Relaxed structures: Fm-3m LuS(100) on P63/mcm Zr5Si3(10-10)

6 cells of LuS(100) on 2 of Zr5Si3(10-10), with [001] along [0001]; the film is strained by +4.0% and −0.3% in the plane and −0.2% along its normal. The learned potential PET-MAD placed the film on the substrate, for up to three pairs of terminations. DFT then relaxed up to 6 Å on each side of the interface, with the rest of the substrate held and the rest of the film rigid, and the same atoms of each slab alone.

The interface (30 Lu, 30 S, 24 Si and 40 Zr atoms), relaxed in r2SCAN+rVV10:
124
Lattice="5.5519 0 0 0 15.9706 0 0 0 38.4" pbc="T T F"
Si 4.166 0.907 6.635
Zr 1.386 1.825 6.637
Zr 4.159 6.162 6.635
Si 1.383 7.08 6.632
Si 4.166 8.893 6.635
Zr 1.386 9.811 6.637
Zr 4.159 14.148 6.635
Si 1.383 15.066 6.632
Zr 4.164 2.984 8.291
Zr 1.388 5.001 8.291
Zr 4.164 10.969 8.291
Zr 1.388 12.987 8.291
Zr 0.001 0 8.908
Zr 2.776 0.001 8.906
Zr 0.001 7.985 8.908
Zr 2.776 7.986 8.906
Si 1.389 2.439 9.23
Si 4.163 5.546 9.23
Si 1.389 10.424 9.23
Si 4.163 13.531 9.23
Si 4.165 1.565 10.787
Si 1.39 6.419 10.786
Si 4.165 9.55 10.787
Si 1.39 14.404 10.786
Zr 0.001 3.993 11.16
Zr 2.776 3.994 11.16
Zr 0.001 11.979 11.16
Zr 2.776 11.979 11.16
Zr 1.388 1.014 11.713
Zr 4.164 6.972 11.713
Zr 1.388 8.999 11.713
Zr 4.164 14.957 11.713
Zr 4.164 2.027 13.469
Si 1.388 3.107 13.469
Si 4.164 4.878 13.469
Zr 1.388 5.958 13.469
Zr 4.164 10.013 13.469
Si 1.388 11.092 13.469
Si 4.164 12.864 13.469
Zr 1.388 13.943 13.469
Zr 1.398 1.033 15.236
Zr 4.174 6.954 15.236
Zr 1.378 9.018 15.236
Zr 4.154 14.939 15.236
Zr 0.107 3.904 15.799
Zr 2.884 4.083 15.799
Zr 2.669 11.889 15.799
Zr 5.445 12.068 15.799
Si 4.053 1.569 16.14
Si 1.277 6.418 16.14
Si 4.275 9.554 16.139
Si 1.499 14.403 16.139
Zr 0 0.001 17.752
Si 1.731 2.48 17.828
Si 4.507 5.508 17.828
Zr 2.776 7.987 17.751
Si 1.047 10.465 17.828
Si 3.822 13.493 17.828
Zr 2.776 0.001 18.45
Zr 0 7.987 18.45
Zr 4.549 2.871 18.554
Zr 1.773 5.117 18.554
Zr 3.78 10.856 18.554
Zr 1.003 13.102 18.554
Lu 2.282 2.635 20.814
Lu 5.058 5.357 20.813
Lu 0.494 10.62 20.814
Lu 3.271 13.342 20.813
Lu 0.001 0.003 20.878
Lu 2.776 7.989 20.877
S 2.776 0.003 21.04
S 0 7.989 21.04
S 5.09 2.686 21.071
S 2.313 5.306 21.071
S 3.239 10.671 21.071
S 0.463 13.291 21.071
S 0 0.004 23.595
Lu 2.776 0.004 23.609
S 2.629 2.665 23.603
Lu 5.419 2.671 23.612
Lu 2.643 5.323 23.612
S 5.405 5.33 23.603
Lu 0 7.99 23.609
S 2.776 7.99 23.595
S 0.148 10.65 23.603
Lu 2.91 10.657 23.612
Lu 0.134 13.309 23.612
S 2.924 13.315 23.603
Lu 0.001 0.005 26.282
S 2.777 0.005 26.282
S 0.001 2.666 26.282
Lu 2.777 2.666 26.282
Lu 0.001 5.328 26.282
S 2.777 5.328 26.282
S 0.001 7.99 26.282
Lu 2.777 7.99 26.282
Lu 0.001 10.652 26.282
S 2.777 10.652 26.282
S 0.001 13.313 26.282
Lu 2.777 13.313 26.282
S 0.002 0.006 28.912
S 2.778 2.668 28.912
S 0.002 5.33 28.912
S 2.778 7.991 28.912
S 0.002 10.653 28.912
S 2.778 13.315 28.912
Lu 2.779 0.005 28.969
Lu 0.003 2.667 28.969
Lu 2.779 5.329 28.969
Lu 0.003 7.991 28.969
Lu 2.779 10.652 28.969
Lu 0.003 13.314 28.969
Lu 0.004 0.005 31.466
Lu 2.779 2.667 31.466
Lu 0.004 5.329 31.466
Lu 2.779 7.991 31.466
Lu 0.004 10.652 31.466
Lu 2.779 13.314 31.466
S 2.781 0.006 31.766
S 0.005 2.668 31.766
S 2.781 5.329 31.766
S 0.005 7.991 31.766
S 2.781 10.653 31.766
S 0.005 13.315 31.766

The strained slab of Fm-3m LuS(100) alone (30 Lu and 30 S atoms), relaxed in r2SCAN+rVV10:
60
Lattice="5.5519 0 0 0 15.9706 0 0 0 24" pbc="T T F"
S 2.775 0.008 6.508
S 5.551 2.67 6.508
S 2.775 5.332 6.508
S 5.551 7.993 6.508
S 2.775 10.655 6.508
S 5.551 13.317 6.508
Lu 5.551 0.008 6.87
Lu 2.775 2.67 6.87
Lu 5.551 5.332 6.87
Lu 2.775 7.993 6.87
Lu 5.551 10.655 6.87
Lu 2.775 13.317 6.87
Lu 2.776 0.008 9.273
Lu -0.001 2.67 9.273
Lu 2.776 5.332 9.273
Lu 0 7.993 9.273
Lu 2.775 10.656 9.273
Lu 0 13.317 9.273
S 0 0.008 9.404
S 2.776 2.67 9.404
S 0 5.332 9.404
S 2.776 7.994 9.404
S -0.001 10.655 9.404
S 2.776 13.317 9.404
Lu 0 0.008 12.002
S 2.776 0.008 12.002
S 0 2.67 12.002
Lu 2.776 2.67 12.002
Lu 0 5.332 12.002
S 2.776 5.332 12.002
S 0 7.993 12.002
Lu 2.776 7.993 12.002
Lu 0 10.655 12.002
S 2.776 10.655 12.002
S 0 13.317 12.002
Lu 2.776 13.317 12.002
S 0.001 0.01 14.631
S 2.777 2.671 14.631
S 0.001 5.333 14.631
S 2.777 7.995 14.631
S 0.001 10.657 14.631
S 2.777 13.318 14.631
Lu 2.778 0.009 14.689
Lu 0.002 2.671 14.689
Lu 2.778 5.332 14.689
Lu 0.002 7.994 14.689
Lu 2.778 10.656 14.689
Lu 0.002 13.318 14.689
Lu 0.003 0.009 17.186
Lu 2.779 2.67 17.186
Lu 0.003 5.332 17.186
Lu 2.779 7.994 17.186
Lu 0.003 10.656 17.186
Lu 2.779 13.318 17.186
S 2.78 0.009 17.485
S 0.004 2.671 17.485
S 2.78 5.333 17.485
S 0.004 7.995 17.485
S 2.78 10.656 17.485
S 0.004 13.318 17.485

The interface (30 Lu, 30 S, 24 Si and 40 Zr atoms), relaxed in r2SCAN+rVV10:
124
Lattice="5.5519 0 0 0 15.9706 0 0 0 38.4" pbc="T T F"
Zr 4.162 2.934 6.596
Zr 1.386 5.057 6.595
Zr 4.162 10.919 6.596
Zr 1.386 13.042 6.595
Zr 0.003 0.003 7.027
Zr 2.774 0.003 7.024
Zr 0.003 7.988 7.027
Zr 2.774 7.988 7.024
Si 1.391 2.45 7.306
Si 4.166 5.539 7.302
Si 1.391 10.436 7.306
Si 4.166 13.525 7.302
Si 4.165 1.529 8.952
Si 1.39 6.458 8.951
Si 4.165 9.514 8.952
Si 1.39 14.443 8.951
Zr 0 3.994 9.289
Zr 2.776 3.995 9.288
Zr 0 11.979 9.289
Zr 2.776 11.98 9.288
Zr 1.387 1.022 9.869
Zr 4.162 6.963 9.867
Zr 1.387 9.007 9.869
Zr 4.162 14.949 9.867
Zr 4.164 2.027 11.611
Si 1.388 3.107 11.611
Si 4.164 4.878 11.611
Zr 1.388 5.958 11.611
Zr 4.164 10.013 11.611
Si 1.388 11.092 11.611
Si 4.164 12.864 11.611
Zr 1.388 13.943 11.611
Zr 1.388 1.014 13.367
Zr 4.164 6.972 13.367
Zr 1.388 8.999 13.367
Zr 4.164 14.957 13.367
Zr 0.011 3.989 13.908
Zr 2.787 3.998 13.908
Zr 2.765 11.974 13.908
Zr 5.541 11.983 13.908
Si 4.165 1.555 14.305
Si 1.39 6.431 14.305
Si 4.163 9.54 14.305
Si 1.386 14.416 14.305
Si 1.408 2.442 15.82
Si 4.184 5.546 15.82
Si 1.369 10.427 15.82
Si 4.145 13.532 15.82
Zr 0 0.002 16.236
Zr 2.776 0.001 16.238
Zr 0.001 7.987 16.238
Zr 2.776 7.987 16.236
Zr 4.212 2.978 16.784
Zr 1.436 5.01 16.785
Zr 4.117 10.963 16.784
Zr 1.341 12.996 16.785
Si 4.25 0.854 18.522
Zr 1.568 2.071 18.474
Zr 4.344 5.921 18.475
Si 1.476 7.136 18.522
Si 4.078 8.839 18.522
Zr 1.208 10.057 18.474
Zr 3.984 13.906 18.475
Si 1.301 15.122 18.522
Lu 4.948 2.625 20.77
Lu 2.175 5.377 20.774
Lu 3.38 10.61 20.77
Lu 0.602 13.363 20.774
Lu 2.776 0.007 20.907
Lu 0 7.992 20.907
S 2.2 2.678 21.015
S 4.976 5.322 21.015
S 0.577 10.664 21.015
S 3.352 13.307 21.015
S 0 0.01 21.321
S 2.777 7.995 21.321
Lu 2.578 2.659 23.639
S 5.351 2.688 23.646
S 2.576 5.319 23.646
Lu 5.355 5.348 23.639
Lu 0.199 10.644 23.639
S 2.977 10.674 23.646
S 0.201 13.304 23.646
Lu 2.974 13.334 23.639
S 2.777 0.011 23.685
S 0 7.996 23.685
Lu 0.001 0.011 23.791
Lu 2.776 7.996 23.791
S 0.001 0.011 26.364
Lu 2.777 0.011 26.364
Lu 0.001 2.673 26.364
S 2.777 2.673 26.364
S 0.001 5.335 26.364
Lu 2.777 5.335 26.364
Lu 0.001 7.997 26.364
S 2.777 7.997 26.364
S 0.001 10.658 26.364
Lu 2.777 10.658 26.364
Lu 0.001 13.32 26.364
S 2.777 13.32 26.364
S 2.779 0.013 28.994
S 0.003 2.675 28.994
S 2.779 5.336 28.994
S 0.003 7.998 28.994
S 2.779 10.66 28.994
S 0.003 13.322 28.994
Lu 0.003 0.012 29.051
Lu 2.779 2.674 29.051
Lu 0.003 5.336 29.051
Lu 2.779 7.997 29.051
Lu 0.003 10.659 29.051
Lu 2.779 13.321 29.051
Lu 2.78 0.012 31.548
Lu 0.004 2.674 31.548
Lu 2.78 5.335 31.548
Lu 0.004 7.997 31.548
Lu 2.78 10.659 31.548
Lu 0.004 13.321 31.548
S 0.005 0.013 31.848
S 2.781 2.674 31.848
S 0.005 5.336 31.848
S 2.781 7.998 31.848
S 0.005 10.66 31.848
S 2.781 13.321 31.848

The interface (30 Lu, 30 S, 24 Si and 40 Zr atoms), relaxed in r2SCAN+rVV10:
124
Lattice="5.5519 0 0 0 15.9706 0 0 0 40.32" pbc="T T F"
Si 1.388 2.424 7.367
Si 4.164 5.566 7.372
Si 1.388 10.409 7.367
Si 4.164 13.552 7.372
Zr 0.004 0.004 7.725
Zr 2.769 0.005 7.728
Zr 0.004 7.989 7.725
Zr 2.769 7.991 7.728
Zr 4.163 2.988 8.21
Zr 1.382 5.007 8.204
Zr 4.163 10.973 8.21
Zr 1.382 12.992 8.204
Si 4.164 0.918 9.983
Zr 1.387 1.976 10.042
Zr 4.162 6.011 10.044
Si 1.386 7.067 9.983
Si 4.164 8.903 9.983
Zr 1.387 9.961 10.042
Zr 4.162 13.996 10.044
Si 1.386 15.052 9.983
Zr 4.16 2.982 11.758
Zr 1.387 5.004 11.758
Zr 4.16 10.967 11.758
Zr 1.387 12.989 11.758
Zr 0 0 12.308
Zr 2.776 0 12.308
Zr 0 7.985 12.308
Zr 2.776 7.985 12.308
Si 1.388 2.439 12.693
Si 4.164 5.546 12.693
Si 1.388 10.425 12.693
Si 4.164 13.531 12.693
Si 4.164 1.554 14.227
Si 1.388 6.432 14.227
Si 4.164 9.539 14.227
Si 1.388 14.417 14.227
Zr 0 3.993 14.613
Zr 2.776 3.993 14.613
Zr 0 11.978 14.613
Zr 2.776 11.978 14.613
Zr 1.381 1.014 15.173
Zr 4.157 6.972 15.174
Zr 1.395 8.999 15.173
Zr 4.171 14.958 15.174
Zr 4.131 2.039 16.898
Si 1.357 3.121 16.928
Si 4.131 4.865 16.928
Zr 1.354 5.946 16.898
Zr 4.197 10.025 16.898
Si 1.419 11.106 16.928
Si 4.198 12.85 16.928
Zr 1.422 13.931 16.899
Zr 1.357 1.003 18.597
Zr 4.131 6.982 18.598
Zr 1.42 8.989 18.597
Zr 4.198 14.968 18.598
Zr 2.724 3.834 19.275
Zr 5.5 4.151 19.27
Zr 0.053 11.819 19.274
Zr 2.829 12.136 19.27
Si 4.248 1.527 19.543
Si 1.47 6.459 19.544
Si 4.082 9.513 19.543
Si 1.308 14.444 19.544
Lu 2.778 0.005 21.651
Lu 0.002 7.99 21.651
Lu 5.428 2.588 22.041
Lu 2.649 5.406 22.042
Lu 2.908 10.573 22.042
Lu 0.132 13.391 22.043
S 2.656 2.705 22.241
S 5.43 5.29 22.242
S 0.126 10.69 22.241
S 2.903 13.275 22.242
S 0.003 0.004 22.354
S 2.778 7.99 22.354
S 2.78 0.005 24.8
S 5.502 2.666 24.826
S 2.725 5.329 24.827
S 0.003 7.99 24.8
S 2.834 10.651 24.827
S 0.059 13.315 24.827
Lu 0.004 0.005 24.906
Lu 2.716 2.684 24.851
Lu 5.491 5.311 24.851
Lu 2.779 7.99 24.906
Lu 0.068 10.669 24.851
Lu 2.844 13.296 24.851
S 0.005 0.005 27.532
Lu 2.781 0.005 27.532
Lu 0.005 2.667 27.532
S 2.781 2.667 27.532
S 0.005 5.328 27.532
Lu 2.781 5.328 27.532
Lu 0.005 7.99 27.532
S 2.781 7.99 27.532
S 0.005 10.652 27.532
Lu 2.781 10.652 27.532
Lu 0.005 13.314 27.532
S 2.781 13.314 27.532
Lu 0.006 0.006 30.219
S 2.782 0.006 30.161
S 0.006 2.668 30.161
Lu 2.782 2.667 30.219
Lu 0.006 5.329 30.219
S 2.782 5.33 30.161
S 0.006 7.992 30.161
Lu 2.782 7.991 30.219
Lu 0.006 10.653 30.219
S 2.782 10.653 30.161
S 0.006 13.315 30.161
Lu 2.782 13.314 30.219
Lu 2.783 0.005 32.716
Lu 0.007 2.667 32.716
Lu 2.783 5.329 32.716
Lu 0.007 7.991 32.716
Lu 2.783 10.652 32.716
Lu 0.007 13.314 32.716
S 0.009 0.006 33.016
S 2.785 2.668 33.016
S 0.009 5.33 33.016
S 2.785 7.991 33.016
S 0.009 10.653 33.016
S 2.785 13.315 33.016
